Relaxed structures from a DFT study of the reaction O-H* + Hf(NEtMe)4 → O-Hf(NEtMe)3* + HNEtMe (first ligand exchange) on hydroxylated monoclinic ZrO2(001), with 7.5 bridging OH per nm²

They can include metastable forms, forms that only their symmetry keeps from distorting, and reference structures, such as a clean host or a free molecule. Many lattices were held, and may come from another functional. Learned potentials proposed many of the starting structures, and made any amorphous part.

A slab (12 C, 48 H, 1 Hf, 4 N, 72 O and 32 Zr atoms), relaxed in r2SCAN+rVV10 with the first 36 atoms held:
169
Lattice="10.2553 0 0 0 10.4642 0 0 0 32.5" pbc="T T F"
H 3.344 1.965 6.001
H 8.471 1.965 6.001
H 3.344 7.197 6
H 8.47 7.197 6.002
O 3.894 1.322 6.456
O 9.021 1.323 6.457
O 3.894 6.554 6.456
O 9.021 6.554 6.456
H 0.603 0.282 6.557
H 5.73 0.278 6.562
H 0.602 5.511 6.561
H 5.73 5.51 6.561
O 4.349 3.903 6.783
O 9.478 3.904 6.783
O 4.349 9.136 6.783
O 9.477 9.136 6.783
O 1.222 0.825 7.076
O 6.349 0.824 7.078
O 1.222 6.057 7.077
O 6.349 6.056 7.077
Zr 3.026 5.014 7.702
Zr 8.153 5.014 7.702
Zr 3.026 10.246 7.702
Zr 8.154 10.246 7.702
Zr 5.121 2.435 7.93
Zr 10.249 2.435 7.93
Zr 5.122 7.667 7.93
Zr 10.249 7.667 7.93
O 1.74 3.493 8.247
O 6.868 3.492 8.246
O 1.74 8.725 8.247
O 6.868 8.724 8.246
O 3.649 1.244 9.036
O 8.777 1.244 9.037
O 3.649 6.476 9.036
O 8.777 6.476 9.036
O 4.071 3.925 9.338
O 9.199 3.926 9.336
O 4.071 9.157 9.339
O 9.198 9.156 9.339
O 0.861 1.64 9.847
O 5.988 1.64 9.847
O 0.86 6.874 9.847
O 5.987 6.873 9.847
Zr 2.501 2.798 10.242
Zr 7.629 2.797 10.239
Zr 2.501 8.029 10.242
Zr 7.628 8.028 10.242
Zr 4.764 0.22 10.677
Zr 9.893 0.219 10.676
Zr 4.761 5.452 10.678
Zr 9.891 5.452 10.677
O 1.322 4.289 10.991
O 6.445 4.284 10.991
O 1.32 9.512 10.997
O 6.447 9.514 10.996
O 3.192 1.333 11.63
O 8.319 1.332 11.628
O 3.189 6.566 11.634
O 8.318 6.566 11.631
O 3.666 3.874 11.921
O 8.793 3.873 11.911
O 3.667 9.104 11.927
O 8.793 9.105 11.926
O 0.405 0.914 12.567
O 5.531 0.917 12.572
O 0.4 6.15 12.58
O 5.527 6.15 12.576
Zr 2.103 4.992 12.879
Zr 7.227 4.991 12.873
Zr 2.102 10.223 12.879
Zr 7.227 10.222 12.879
Zr 4.352 2.42 13.316
Zr 9.482 2.42 13.303
Zr 4.352 7.653 13.322
Zr 9.479 7.654 13.32
O 0.899 3.532 13.668
O 6.019 3.541 13.682
O 0.889 8.78 13.694
O 6.022 8.769 13.69
O 2.772 1.294 14.227
O 7.908 1.298 14.221
O 2.775 6.528 14.235
O 7.9 6.526 14.23
O 3.225 3.984 14.505
O 8.353 3.984 14.482
O 3.222 9.214 14.513
O 8.351 9.22 14.514
O 5.069 1.77 15.33
O 10.199 1.773 15.326
O 10.193 7.023 15.349
O 5.081 6.998 15.356
Zr 1.721 2.78 15.606
Zr 6.866 2.77 15.605
Zr 1.718 8.02 15.621
Zr 6.86 8.009 15.624
Zr 3.813 0.217 15.87
Zr 8.939 0.222 15.868
Zr 3.808 5.446 15.873
Zr 8.947 5.43 15.852
O 0.572 4.491 16.349
O 5.644 4.42 16.41
O 0.527 9.678 16.433
O 5.654 9.663 16.411
O 7.497 1.232 16.761
O 2.435 1.291 16.784
H 1.193 5.138 16.753
H 6.283 5.056 16.794
O 2.435 6.526 16.795
O 7.602 6.53 16.796
H 6.286 10.334 16.764
H 1.153 10.303 16.858
O 8.155 3.825 16.999
O 2.977 3.865 17.086
O 2.983 9.108 17.1
O 8.126 9.104 17.099
H 3.567 3.199 17.456
H 3.545 8.446 17.513
H 8.716 8.439 17.469
H 8.386 3.472 17.906
H 4.988 1.57 18.079
H 0.063 2.109 18.109
H 5.201 6.663 18.305
H 6.911 0.013 18.83
H 9.054 1.07 18.778
H 0.237 4.383 18.787
H 6.926 4.977 18.817
C 9.789 1.841 19.043
H 4.436 5.218 19.026
C 4.809 1.759 19.159
C 5.113 6.057 19.217
H 4.438 2.783 19.262
H 4.003 1.084 19.475
N 9.053 3.011 19.524
H 1.043 0.388 19.576
C 6.501 5.576 19.635
C 9.925 4.172 19.706
H 7.166 6.454 19.724
H 4.833 9.467 19.723
C 6.601 0.26 19.855
N 6.026 1.604 19.913
H 9.326 5.06 19.943
C 0.546 1.257 20.022
H 4.652 6.695 19.975
H 1.325 1.98 20.278
H 6.24 8.674 20.427
C 5.692 9.619 20.383
H 7.53 0.262 20.456
H 0.403 4.045 20.515
Hf 7.33 2.922 20.718
H 0.05 0.941 20.946
N 6.541 4.791 20.862
H 5.313 9.851 21.384
C 6.201 5.561 22.042
H 5.16 5.912 22.032
H 6.844 6.453 22.139
H 9.254 3.837 22.457
N 7.849 2.297 22.581
H 6.689 0.574 22.802
H 6.33 4.949 22.938
C 8.993 3.009 23.138
H 9.881 2.351 23.158
C 7.472 1.12 23.333
H 8.327 0.437 23.476
H 7.079 1.363 24.33
C 8.769 3.587 24.532
H 7.898 4.247 24.543
H 9.642 4.162 24.851
H 8.606 2.798 25.269

A slab (9 C, 39 H, 1 Hf, 3 N, 72 O and 32 Zr atoms), relaxed in r2SCAN+rVV10 with the first 36 atoms held:
156
Lattice="10.2553 0 0 0 10.4642 0 0 0 32.5" pbc="T T F"
H 3.344 1.965 6.001
H 8.471 1.965 6.001
H 3.344 7.197 6
H 8.47 7.197 6.002
O 3.894 1.322 6.456
O 9.021 1.323 6.457
O 3.893 6.554 6.456
O 9.021 6.554 6.456
H 0.603 0.282 6.557
H 5.73 0.278 6.562
H 0.602 5.511 6.561
H 5.73 5.51 6.561
O 4.349 3.903 6.783
O 9.478 3.904 6.783
O 4.349 9.136 6.783
O 9.477 9.136 6.783
O 1.222 0.825 7.076
O 6.349 0.824 7.077
O 1.222 6.057 7.077
O 6.349 6.056 7.077
Zr 3.026 5.014 7.702
Zr 8.153 5.014 7.702
Zr 3.026 10.246 7.702
Zr 8.154 10.246 7.702
Zr 5.121 2.435 7.93
Zr 10.249 2.435 7.93
Zr 5.122 7.667 7.93
Zr 10.249 7.667 7.93
O 1.74 3.493 8.247
O 6.868 3.492 8.246
O 1.74 8.725 8.247
O 6.868 8.724 8.246
O 3.649 1.244 9.036
O 8.777 1.244 9.037
O 3.649 6.476 9.036
O 8.777 6.476 9.037
O 4.073 3.926 9.344
O 9.195 3.925 9.346
O 4.07 9.157 9.333
O 9.199 9.155 9.334
O 0.864 1.638 9.837
O 5.987 1.646 9.845
O 0.861 6.866 9.842
O 5.988 6.873 9.853
Zr 2.502 2.796 10.24
Zr 7.621 2.807 10.249
Zr 2.5 8.027 10.234
Zr 7.631 8.03 10.241
Zr 4.761 0.222 10.669
Zr 9.889 0.223 10.67
Zr 4.778 5.448 10.689
Zr 9.888 5.454 10.679
O 1.317 4.281 10.995
O 6.454 4.287 11.017
O 1.311 9.509 10.988
O 6.447 9.519 10.983
O 3.192 1.334 11.62
O 8.313 1.338 11.632
O 3.195 6.567 11.634
O 8.318 6.564 11.638
O 3.666 3.873 11.934
O 8.792 3.884 11.948
O 3.658 9.111 11.905
O 8.791 9.101 11.913
O 0.401 0.93 12.551
O 5.531 0.921 12.563
O 5.529 6.141 12.599
O 0.413 6.158 12.562
Zr 2.092 4.985 12.872
Zr 7.254 5.002 12.936
Zr 2.09 10.229 12.864
Zr 7.227 10.222 12.867
Zr 4.37 2.419 13.318
Zr 9.459 2.417 13.32
Zr 9.464 7.636 13.316
Zr 4.337 7.66 13.291
O 0.889 3.538 13.676
O 6.041 3.542 13.7
O 0.879 8.777 13.696
O 6.001 8.773 13.664
O 2.793 1.283 14.198
O 7.884 1.295 14.227
O 2.753 6.526 14.235
O 7.918 6.545 14.248
O 3.221 3.976 14.524
O 3.211 9.21 14.481
O 8.336 9.214 14.478
O 8.386 4.005 14.591
O 10.215 1.691 15.263
O 5.087 1.774 15.339
O 5.014 7.027 15.326
O 10.217 6.993 15.339
Zr 1.655 2.784 15.586
Zr 6.881 2.795 15.631
Zr 1.715 8.012 15.575
Zr 6.835 7.987 15.58
Zr 3.813 0.229 15.834
Zr 8.928 0.188 15.847
Zr 3.836 5.446 15.819
Zr 9.02 5.472 16.089
O 5.625 4.453 16.379
O 0.543 9.676 16.374
O 5.635 9.657 16.409
O 0.525 4.274 16.477
H 6.263 5.121 16.746
O 7.402 6.459 16.745
O 2.478 1.323 16.768
O 7.602 1.281 16.791
O 2.399 6.43 16.828
H 1.153 10.28 16.842
H 6.261 10.251 16.871
O 8.099 9.04 17.031
O 2.974 9.071 17.045
O 2.973 3.874 17.143
O 8.036 3.855 17.165
H 8.616 8.361 17.479
H 3.601 8.473 17.468
H 3.516 3.198 17.565
H 8.544 3.186 17.637
H 0.01 2.173 17.865
H 1.111 7.842 18.203
Hf 1.435 4.992 18.278
N 9.92 6.276 18.42
H 9.803 8.426 18.723
C 0.238 7.578 18.802
H 5.109 4.003 18.853
C 0.022 2.195 18.964
H 7.264 7.189 18.958
H 0.092 0.038 19.056
H 1.685 0.814 19.139
H 4.492 6.944 19.114
H 8.448 4.981 19.188
H 9.218 2.214 19.292
N 0.689 3.413 19.39
H 2.899 7.677 19.366
C 0.643 0.893 19.463
C 8.946 5.907 19.484
N 2.912 5.586 19.629
C 3.561 6.88 19.71
C 7.89 6.958 19.821
C 5.085 4.327 19.898
H 0.569 7.565 19.856
H 5.708 5.221 19.966
H 8.327 7.884 20.201
H 3.108 3.636 20.35
C 3.659 4.582 20.386
H 9.497 5.695 20.413
H 5.559 3.549 20.504
H 0.599 0.813 20.552
H 7.251 6.565 20.616
H 3.844 7.119 20.748
C 0.628 3.536 20.842
H 9.842 3.455 21.195
H 1.019 4.504 21.165
H 1.21 2.761 21.36
H 3.701 4.878 21.45

A slab (9 C, 39 H, 1 Hf, 3 N, 72 O and 32 Zr atoms), relaxed in r2SCAN+rVV10 with the first 36 atoms held:
156
Lattice="10.2553 0 0 0 10.4642 0 0 0 32.5" pbc="T T F"
H 3.344 1.965 6.001
H 8.471 1.965 6.001
H 3.344 7.197 6
H 8.47 7.197 6.002
O 3.894 1.322 6.456
O 9.021 1.323 6.457
O 3.893 6.554 6.456
O 9.021 6.554 6.456
H 0.603 0.282 6.557
H 5.73 0.278 6.562
H 0.602 5.511 6.561
H 5.73 5.51 6.561
O 4.349 3.903 6.783
O 9.478 3.904 6.783
O 4.349 9.136 6.783
O 9.477 9.136 6.783
O 1.222 0.825 7.076
O 6.349 0.824 7.077
O 1.222 6.057 7.077
O 6.349 6.056 7.077
Zr 3.026 5.014 7.702
Zr 8.153 5.014 7.702
Zr 3.026 10.246 7.702
Zr 8.154 10.246 7.702
Zr 5.121 2.435 7.93
Zr 10.249 2.435 7.93
Zr 5.122 7.667 7.93
Zr 10.249 7.667 7.93
O 1.74 3.493 8.247
O 6.868 3.492 8.246
O 1.74 8.725 8.247
O 6.868 8.724 8.246
O 3.649 1.244 9.036
O 8.777 1.244 9.037
O 3.649 6.476 9.036
O 8.777 6.476 9.037
O 4.073 3.925 9.343
O 9.195 3.925 9.346
O 4.07 9.156 9.333
O 9.199 9.155 9.334
O 0.865 1.636 9.836
O 5.987 1.645 9.843
O 0.862 6.866 9.841
O 5.989 6.872 9.852
Zr 2.501 2.796 10.24
Zr 7.621 2.807 10.249
Zr 2.5 8.026 10.234
Zr 7.631 8.03 10.241
Zr 4.761 0.222 10.668
Zr 9.888 0.224 10.67
Zr 4.778 5.448 10.689
Zr 9.888 5.454 10.679
O 1.316 4.28 10.996
O 6.453 4.285 11.019
O 1.309 9.507 10.99
O 6.445 9.517 10.985
O 3.192 1.333 11.619
O 8.314 1.338 11.63
O 3.195 6.567 11.632
O 8.318 6.565 11.638
O 3.665 3.874 11.932
O 8.792 3.885 11.949
O 3.658 9.111 11.905
O 8.79 9.102 11.915
O 0.403 0.932 12.549
O 5.533 0.925 12.561
O 5.53 6.144 12.597
O 0.413 6.16 12.563
Zr 2.092 4.986 12.873
Zr 7.254 5.003 12.936
Zr 2.089 10.229 12.864
Zr 7.226 10.223 12.868
Zr 4.369 2.42 13.316
Zr 9.46 2.417 13.319
Zr 9.462 7.636 13.317
Zr 4.338 7.661 13.292
O 0.889 3.54 13.679
O 6.037 3.549 13.705
O 0.873 8.782 13.703
O 5.999 8.778 13.67
O 2.794 1.284 14.196
O 7.885 1.297 14.222
O 2.754 6.529 14.232
O 7.915 6.546 14.246
O 3.221 3.978 14.521
O 3.208 9.21 14.479
O 8.335 9.213 14.48
O 8.384 4.004 14.592
O 10.22 1.686 15.259
O 5.087 1.772 15.335
O 5.016 7.027 15.329
O 10.211 6.993 15.346
Zr 1.663 2.774 15.585
Zr 6.875 2.796 15.629
Zr 1.712 8.012 15.578
Zr 6.837 7.986 15.586
Zr 3.818 0.223 15.832
Zr 8.931 0.187 15.845
Zr 3.833 5.448 15.82
Zr 9.019 5.465 16.09
O 5.619 4.446 16.403
O 0.54 9.676 16.396
O 5.639 9.656 16.415
O 0.522 4.255 16.484
O 7.406 6.454 16.744
O 2.482 1.311 16.766
O 7.599 1.278 16.781
H 6.259 5.115 16.761
O 2.38 6.424 16.815
H 1.157 10.291 16.843
H 6.265 10.251 16.873
O 8.103 9.043 17.037
O 2.979 9.063 17.04
O 2.985 3.872 17.128
O 8.04 3.843 17.165
H 8.647 8.379 17.475
H 3.61 8.466 17.456
H 3.557 3.224 17.556
H 8.566 3.164 17.602
H 0.052 2.12 17.883
H 0.939 7.909 18.186
Hf 1.432 4.965 18.272
N 9.906 6.219 18.444
C 0.156 7.541 18.85
H 9.643 8.325 18.896
C 0.233 2.07 18.968
H 4.502 6.905 18.975
H 7.277 7.015 18.968
H 0.977 1.263 19.103
H 8.764 0.775 19.189
H 8.54 4.811 19.192
H 2.883 7.6 19.153
N 0.797 3.346 19.389
H 4.865 4.594 19.497
C 8.968 5.762 19.509
H 8.439 2.454 19.627
N 2.974 5.563 19.553
C 3.578 6.883 19.598
C 9.192 1.66 19.67
H 3.482 3.545 19.883
C 7.832 6.72 19.859
H 0.586 7.504 19.867
C 3.898 4.547 20.032
H 9.539 5.563 20.432
H 8.182 7.618 20.376
H 7.142 6.209 20.538
H 9.365 1.418 20.721
C 0.977 3.371 20.836
H 4.322 8.403 20.945
C 3.938 7.38 20.996
H 1.507 4.277 21.138
H 4.12 4.637 21.105
H 1.558 2.501 21.186
H 0.018 3.36 21.371
H 4.707 6.763 21.466
H 3.052 7.372 21.638

A slab (9 C, 39 H, 1 Hf, 3 N, 72 O and 32 Zr atoms), relaxed in r2SCAN+rVV10 with the first 36 atoms held:
156
Lattice="10.2553 0 0 0 10.4642 0 0 0 32.5" pbc="T T F"
H 3.344 1.965 6.001
H 8.471 1.965 6.001
H 3.344 7.197 6
H 8.47 7.197 6.002
O 3.894 1.322 6.456
O 9.021 1.323 6.457
O 3.893 6.554 6.456
O 9.021 6.554 6.456
H 0.603 0.282 6.557
H 5.73 0.278 6.562
H 0.602 5.511 6.561
H 5.73 5.51 6.561
O 4.349 3.903 6.783
O 9.478 3.904 6.783
O 4.349 9.136 6.783
O 9.477 9.136 6.783
O 1.222 0.825 7.076
O 6.349 0.824 7.077
O 1.222 6.057 7.077
O 6.349 6.056 7.077
Zr 3.026 5.014 7.702
Zr 8.153 5.014 7.702
Zr 3.026 10.246 7.702
Zr 8.154 10.246 7.702
Zr 5.121 2.435 7.93
Zr 10.249 2.435 7.93
Zr 5.122 7.667 7.93
Zr 10.249 7.667 7.93
O 1.74 3.493 8.247
O 6.868 3.492 8.246
O 1.74 8.725 8.247
O 6.868 8.724 8.246
O 3.649 1.244 9.036
O 8.777 1.244 9.037
O 3.649 6.476 9.036
O 8.777 6.476 9.037
O 4.073 3.926 9.343
O 9.196 3.925 9.345
O 4.07 9.156 9.333
O 9.199 9.155 9.334
O 0.865 1.637 9.837
O 5.987 1.647 9.845
O 0.862 6.866 9.841
O 5.988 6.874 9.853
Zr 2.501 2.796 10.24
Zr 7.621 2.807 10.249
Zr 2.5 8.026 10.234
Zr 7.631 8.03 10.241
Zr 4.761 0.222 10.669
Zr 9.889 0.223 10.67
Zr 4.777 5.448 10.689
Zr 9.888 5.454 10.679
O 1.316 4.28 10.996
O 6.455 4.289 11.015
O 1.31 9.508 10.99
O 6.447 9.519 10.984
O 3.192 1.334 11.619
O 8.314 1.338 11.63
O 3.195 6.567 11.634
O 8.318 6.565 11.639
O 3.666 3.874 11.932
O 8.792 3.885 11.947
O 3.658 9.111 11.905
O 8.791 9.102 11.914
O 0.403 0.932 12.549
O 5.53 0.919 12.563
O 5.529 6.141 12.6
O 0.414 6.16 12.562
Zr 2.093 4.986 12.872
Zr 7.254 5.002 12.934
Zr 2.091 10.23 12.865
Zr 7.226 10.223 12.867
Zr 4.369 2.419 13.316
Zr 9.46 2.417 13.318
Zr 9.465 7.637 13.316
Zr 4.338 7.661 13.293
O 0.889 3.541 13.679
O 6.044 3.538 13.694
O 0.876 8.783 13.701
O 6.001 8.774 13.666
O 2.792 1.284 14.198
O 7.887 1.295 14.222
O 2.754 6.528 14.235
O 7.918 6.544 14.249
O 3.222 3.977 14.522
O 3.21 9.21 14.48
O 8.335 9.213 14.479
O 8.386 4.005 14.589
O 10.216 1.69 15.262
O 5.088 1.774 15.337
O 5.014 7.029 15.329
O 10.217 6.995 15.337
Zr 1.656 2.781 15.587
Zr 6.881 2.793 15.627
Zr 1.714 8.014 15.579
Zr 6.835 7.988 15.585
Zr 3.817 0.227 15.834
Zr 8.933 0.185 15.845
Zr 3.833 5.446 15.819
Zr 9.017 5.473 16.079
O 5.63 4.455 16.368
O 0.545 9.68 16.389
O 5.641 9.659 16.412
O 0.518 4.272 16.48
H 6.265 5.123 16.739
O 7.405 6.459 16.748
O 2.481 1.316 16.768
O 7.599 1.276 16.781
O 2.393 6.427 16.823
H 1.16 10.294 16.84
H 6.267 10.258 16.865
O 8.106 9.039 17.035
O 2.982 9.065 17.043
O 2.967 3.869 17.132
O 8.04 3.854 17.165
H 8.63 8.361 17.477
H 3.608 8.467 17.466
H 3.512 3.201 17.564
H 8.579 3.196 17.617
H 0.081 2.094 17.883
H 1.136 7.855 18.224
Hf 1.424 4.992 18.276
N 9.935 6.301 18.433
H 9.834 8.456 18.743
H 5.162 3.959 18.765
C 0.26 7.6 18.821
C 0.222 2.082 18.975
H 4.515 6.92 19.014
H 7.289 7.217 18.97
H 8.822 0.696 19.171
H 1.002 1.32 19.159
H 8.46 5.002 19.184
N 0.698 3.399 19.38
H 2.935 7.65 19.354
H 8.381 2.362 19.544
C 8.959 5.922 19.493
C 9.18 1.617 19.64
N 2.957 5.556 19.585
C 3.612 6.847 19.653
C 5.146 4.301 19.803
H 5.758 5.204 19.848
C 7.908 6.973 19.835
H 0.589 7.579 19.875
H 8.346 7.893 20.229
H 3.177 3.596 20.269
C 3.724 4.544 20.311
H 5.637 3.539 20.417
H 9.509 5.694 20.421
H 7.258 6.575 20.621
H 9.325 1.415 20.703
H 3.947 7.071 20.679
C 0.726 3.51 20.835
H 1.205 4.445 21.138
H 1.288 2.68 21.297
H 9.973 3.504 21.268
H 3.781 4.822 21.379

A slab (9 C, 39 H, 1 Hf, 3 N, 72 O and 32 Zr atoms), relaxed in r2SCAN+rVV10 with the first 36 atoms held:
156
Lattice="10.2553 0 0 0 10.4642 0 0 0 32.5" pbc="T T F"
H 3.344 1.965 6.001
H 8.471 1.965 6.001
H 3.344 7.197 6
H 8.47 7.197 6.002
O 3.894 1.322 6.456
O 9.021 1.323 6.457
O 3.894 6.554 6.456
O 9.021 6.554 6.456
H 0.603 0.282 6.557
H 5.73 0.278 6.562
H 0.602 5.511 6.561
H 5.73 5.51 6.561
O 4.349 3.903 6.783
O 9.478 3.904 6.783
O 4.349 9.136 6.783
O 9.477 9.136 6.783
O 1.222 0.825 7.076
O 6.349 0.824 7.078
O 1.222 6.057 7.077
O 6.349 6.056 7.077
Zr 3.026 5.014 7.702
Zr 8.153 5.014 7.702
Zr 3.026 10.246 7.702
Zr 8.154 10.246 7.702
Zr 5.121 2.435 7.93
Zr 10.249 2.435 7.93
Zr 5.122 7.667 7.93
Zr 10.249 7.667 7.93
O 1.74 3.493 8.247
O 6.868 3.492 8.246
O 1.74 8.725 8.247
O 6.868 8.724 8.246
O 3.649 1.244 9.036
O 8.777 1.244 9.037
O 3.649 6.476 9.036
O 8.777 6.476 9.036
O 4.071 3.926 9.338
O 9.194 3.919 9.337
O 4.074 9.155 9.337
O 9.199 9.159 9.341
O 5.998 1.63 9.832
O 0.859 6.876 9.847
O 5.992 6.865 9.836
O 0.855 1.649 9.854
Zr 2.505 2.794 10.239
Zr 7.628 2.793 10.242
Zr 2.494 8.041 10.239
Zr 7.626 8.031 10.241
Zr 4.776 0.221 10.677
Zr 9.895 0.22 10.685
Zr 9.89 5.444 10.668
Zr 4.754 5.463 10.675
O 1.317 4.269 10.991
O 6.427 4.271 10.996
O 1.336 9.549 10.975
O 6.444 9.505 11.011
O 3.194 1.332 11.641
O 3.184 6.571 11.629
O 8.327 6.568 11.616
O 8.309 1.33 11.658
O 3.657 3.875 11.921
O 8.774 3.857 11.924
O 3.672 9.118 11.917
O 8.794 9.115 11.921
O 5.554 0.95 12.544
O 0.403 6.115 12.545
O 0.384 0.9 12.604
O 5.548 6.203 12.554
Zr 2.087 4.977 12.867
Zr 7.217 4.981 12.858
Zr 2.113 10.243 12.891
Zr 7.242 10.232 12.903
Zr 4.339 2.403 13.32
Zr 4.338 7.681 13.299
Zr 9.517 7.654 13.282
Zr 9.427 2.382 13.354
O 0.991 8.681 13.575
O 0.828 3.546 13.7
O 5.947 3.615 13.718
O 6.003 8.832 13.71
O 2.729 1.348 14.247
O 2.799 6.527 14.207
O 7.935 6.49 14.187
O 7.819 1.265 14.301
O 3.175 3.985 14.504
O 8.308 3.959 14.504
O 8.469 9.151 14.529
O 3.254 9.277 14.521
O 0.025 6.945 15.246
O 5.091 1.713 15.272
O 5.053 7.023 15.33
O 10.085 1.774 15.367
Zr 6.877 7.92 15.493
Zr 1.762 7.983 15.544
Zr 1.619 2.789 15.589
Zr 6.81 2.839 15.612
Zr 3.802 5.433 15.843
Zr 8.977 5.459 15.834
Zr 8.855 0.149 16.001
Zr 3.728 0.325 15.976
O 0.514 9.647 16.161
O 5.644 4.476 16.433
O 0.506 4.45 16.477
O 6.973 9.533 16.638
H 1.091 10.31 16.611
O 2.215 1.234 16.769
H 1.168 5.122 16.77
O 2.419 6.456 16.775
O 7.783 6.689 16.776
O 7.582 1.534 16.948
O 3.009 3.768 16.975
O 3.022 9.025 16.981
O 8.051 4.023 17.089
H 6.245 4.918 17.056
H 8.517 3.328 17.564
O 4.834 0.503 17.799
H 3.216 8.651 17.844
H 2.845 3.725 17.921
H 5.261 8.09 18.139
H 8.853 8.159 18.091
N 9.04 10.255 18.309
Hf 6.838 0.189 18.477
H 0.75 0.537 18.545
H 4.228 0.757 18.505
H 9.74 1.753 18.539
H 0.238 8.715 18.51
C 9.418 8.884 18.681
C 9.987 0.746 18.907
H 6.912 6.409 19.013
H 5.233 5.822 19.061
C 5.42 7.973 19.221
H 4.247 2.742 19.261
C 5.934 6.556 19.48
H 8.39 2.875 19.648
H 6.896 3.807 19.648
H 4.415 8.062 19.693
H 9.207 8.675 19.737
N 6.275 9.051 19.675
N 6.669 1.695 19.899
C 7.394 2.933 20.092
C 4.439 2.757 20.342
C 10.015 0.754 20.433
H 6.013 6.343 20.549
H 4.989 0.683 20.617
H 4.807 3.756 20.59
C 5.458 1.673 20.711
H 9.012 0.892 20.845
H 0.395 1.57 20.791
H 0.17 10.285 20.825
H 3.496 2.606 20.876
C 6.574 8.962 21.091
H 7.536 3.145 21.166
H 7.232 8.116 21.34
H 7.075 9.875 21.426
H 5.656 8.845 21.695
H 5.715 1.781 21.78

A slab (9 C, 39 H, 1 Hf, 3 N, 72 O and 32 Zr atoms), relaxed in r2SCAN+rVV10 with the first 36 atoms held:
156
Lattice="10.2553 0 0 0 10.4642 0 0 0 32.5" pbc="T T F"
H 3.344 1.965 6.001
H 8.471 1.965 6.001
H 3.344 7.197 6
H 8.47 7.197 6.002
O 3.894 1.322 6.456
O 9.021 1.323 6.457
O 3.893 6.554 6.456
O 9.021 6.554 6.457
H 0.603 0.282 6.557
H 5.73 0.278 6.562
H 0.602 5.511 6.561
H 5.73 5.51 6.561
O 4.349 3.903 6.783
O 9.478 3.904 6.783
O 4.349 9.136 6.783
O 9.477 9.136 6.783
O 1.222 0.825 7.076
O 6.349 0.824 7.077
O 1.222 6.057 7.077
O 6.349 6.056 7.077
Zr 3.026 5.014 7.702
Zr 8.153 5.014 7.702
Zr 3.026 10.246 7.702
Zr 8.154 10.246 7.702
Zr 5.121 2.435 7.93
Zr 10.249 2.435 7.93
Zr 5.122 7.667 7.93
Zr 10.249 7.667 7.93
O 1.74 3.493 8.247
O 6.868 3.492 8.246
O 1.74 8.725 8.247
O 6.868 8.724 8.246
O 3.649 1.244 9.036
O 8.777 1.244 9.037
O 3.649 6.476 9.036
O 8.777 6.476 9.037
O 4.072 3.921 9.335
O 9.198 3.925 9.326
O 4.079 9.158 9.334
O 9.189 9.157 9.355
O 5.999 1.624 9.833
O 0.858 6.885 9.85
O 5.997 6.86 9.83
O 0.847 1.654 9.864
Zr 2.504 2.793 10.24
Zr 7.63 2.796 10.234
Zr 2.503 8.036 10.237
Zr 7.618 8.034 10.251
Zr 4.775 0.221 10.679
Zr 9.885 0.219 10.69
Zr 4.756 5.454 10.669
Zr 9.893 5.451 10.665
O 1.329 4.295 10.972
O 6.423 4.256 11.005
O 1.332 9.544 10.962
O 6.443 9.505 11.031
O 3.202 1.329 11.631
O 3.186 6.563 11.625
O 8.317 6.568 11.631
O 8.307 1.338 11.658
O 3.663 3.874 11.924
O 8.791 3.867 11.876
O 3.675 9.103 11.907
O 8.78 9.114 11.971
O 5.557 6.201 12.518
O 0.383 0.887 12.595
O 5.563 0.961 12.564
O 0.377 6.114 12.574
Zr 7.236 5.011 12.847
Zr 2.086 4.98 12.865
Zr 2.099 10.217 12.861
Zr 7.238 10.237 12.928
Zr 4.346 2.415 13.328
Zr 9.461 2.427 13.305
Zr 4.359 7.646 13.297
Zr 9.474 7.63 13.341
O 0.896 3.5 13.647
O 0.927 8.706 13.587
O 6.003 8.827 13.732
O 5.951 3.653 13.755
O 2.756 1.289 14.212
O 2.785 6.516 14.203
O 7.86 6.521 14.243
O 7.895 1.303 14.314
O 8.364 3.986 14.392
O 3.191 3.971 14.509
O 3.231 9.203 14.476
O 8.375 9.223 14.623
O 5.064 1.747 15.309
O 5.114 6.914 15.277
O 10.21 7.007 15.299
O 10.166 1.817 15.359
Zr 1.723 7.97 15.53
Zr 1.713 2.784 15.607
Zr 6.841 2.897 15.578
Zr 6.817 8.02 15.627
Zr 3.804 0.205 15.834
Zr 8.994 0.268 15.94
Zr 3.796 5.428 15.86
Zr 8.888 5.398 15.878
O 0.546 9.683 16.165
O 0.527 4.477 16.341
O 5.496 9.494 16.476
O 5.508 4.372 16.561
H 1.125 10.246 16.716
O 2.459 1.283 16.768
H 1.136 5.095 16.794
O 2.472 6.531 16.78
O 7.699 6.702 16.836
O 7.38 1.309 16.904
O 7.973 3.936 16.871
H 6.2 4.866 17.033
O 2.903 3.863 17.095
O 2.849 9.098 17.063
O 7.989 9.25 17.285
H 3.399 8.403 17.441
H 3.52 3.23 17.477
H 5.703 9.615 17.452
H 8.516 8.491 17.573
H 9.399 2.703 18.101
H 0.825 2.149 18.269
H 0.036 8.246 18.285
N 9.636 0.607 18.447
C 10.056 2.011 18.64
Hf 7.515 0.557 18.7
H 1.348 10.325 18.685
H 3.901 10.197 18.84
H 6.71 7.795 18.931
H 4.943 7.871 18.912
H 7.344 3.676 18.983
C 0.356 10.223 19.149
N 5.934 9.732 19.212
C 0.01 8.749 19.256
C 5.849 8.29 19.387
H 4.872 1.044 19.514
C 4.689 10.426 19.578
H 10.054 2.286 19.704
H 9.281 8.58 19.717
H 0.749 8.248 19.887
C 7.274 3.392 20.036
H 0.467 0.159 20.171
N 7.291 1.946 20.178
H 5.81 7.995 20.444
H 6.344 3.815 20.452
H 8.115 3.878 20.553
H 3.785 9.066 21.017
C 4.124 10.103 20.958
H 3.26 0.279 21.156
H 7.018 0.416 21.566
C 7.157 1.507 21.56
H 4.861 10.269 21.748
H 9.268 1.402 22.047
H 6.24 1.934 22.005
C 8.352 1.848 22.448
H 8.507 2.927 22.52
H 8.198 1.467 23.461
